Relaxed structures: In0.1875Ga0.8125As0.5625P0.4375/In0.4375Al0.5625P on GaAs(001)

Each layer is strained to the substrate's lattice, and an alloy is one quasirandom cell.

A superlattice of the two layers (Al14As13Ga20In14P35), relaxed in r2SCAN:
96
Lattice="7.9917 0 0 0 7.9917 0 0 0 33.7569" pbc="T T T"
Ga 4.003 4.018 0.694
Ga 7.984 4.005 0.683
In 0.038 7.978 0.726
Ga 3.971 7.96 0.766
As 2.014 3.996 2.108
As 5.98 4.008 2.12
P 2.094 7.98 2.208
As 5.915 7.975 2.219
Ga 2.076 1.973 3.524
Ga 2.038 6.006 3.548
Ga 5.929 2.018 3.559
Ga 5.975 5.967 3.577
P 0.002 5.926 4.824
As 0.012 2.061 4.87
P 4.013 5.997 4.92
P 3.995 1.982 4.952
Ga 4.005 4.008 6.221
Ga 7.982 4.064 6.263
Ga 4.015 7.963 6.316
In 7.973 7.924 6.366
As 2.022 4.101 7.614
As 5.965 4.012 7.694
P 2.114 7.878 7.719
P 5.881 7.979 7.804
In 2.028 1.987 9.098
Ga 5.944 1.98 9.114
Ga 2.089 6.001 9.139
Ga 5.911 6.015 9.154
As 0.011 5.934 10.474
As 7.897 2.07 10.561
P 3.991 5.998 10.575
As 4.073 1.993 10.667
Ga 7.975 4.024 12.005
Ga 4.007 4.066 11.964
Ga 3.976 7.921 12.007
In 0.037 7.975 12.079
As 2.027 4.013 13.4
As 5.961 4.033 13.426
P 2.136 7.974 13.491
As 5.873 7.966 13.511
Ga 2.119 1.971 14.802
Ga 5.882 2.017 14.842
Ga 2.059 6.02 14.854
Ga 5.944 5.984 14.901
As 0.012 1.992 16.068
P 0.006 6.006 16.081
P 3.988 2.006 16.301
P 4 5.989 16.288
Al 3.998 4.012 17.628
In 7.983 4.04 17.647
Al 4.007 7.978 17.647
In 7.972 7.954 17.664
P 2.11 4.091 19.029
P 5.884 0.001 19.123
P 5.874 3.997 19.081
P 2.101 7.9 19.053
Al 5.943 2.018 20.433
Al 2.051 5.981 20.435
Al 5.939 5.977 20.423
In 2.048 2.013 20.472
P 7.985 5.897 21.676
P 7.872 2.098 21.801
P 4.002 5.994 21.824
P 4.121 1.999 21.941
Al 4.025 4.029 23.191
Al 7.953 4.034 23.168
Al 4.029 7.961 23.192
In 7.949 7.957 23.181
P 2 3.999 24.437
P 2.103 0.003 24.53
P 5.98 4.111 24.556
P 5.877 7.885 24.65
In 2.058 2.025 26.037
In 5.94 2.023 26.033
In 2.055 5.973 26.036
Al 5.946 5.977 26.033
P 7.884 5.989 27.356
P 0 2.002 27.477
P 4.117 5.98 27.559
P 4.003 2.006 27.68
Al 4.033 4.028 28.942
Al 4.033 7.954 28.945
In 7.951 7.952 28.937
In 7.942 4.034 28.951
P 2.105 4.117 30.287
P 2.094 7.87 30.306
P 5.871 3.997 30.44
P 5.892 7.987 30.441
In 2.051 2.01 31.692
Al 2.04 5.979 31.723
Al 5.939 2.001 31.76
Al 5.951 5.988 31.759
P 0.012 5.907 32.997
P 7.913 2.082 33.062
P 3.983 6.006 33.126
P 4.072 1.977 33.216
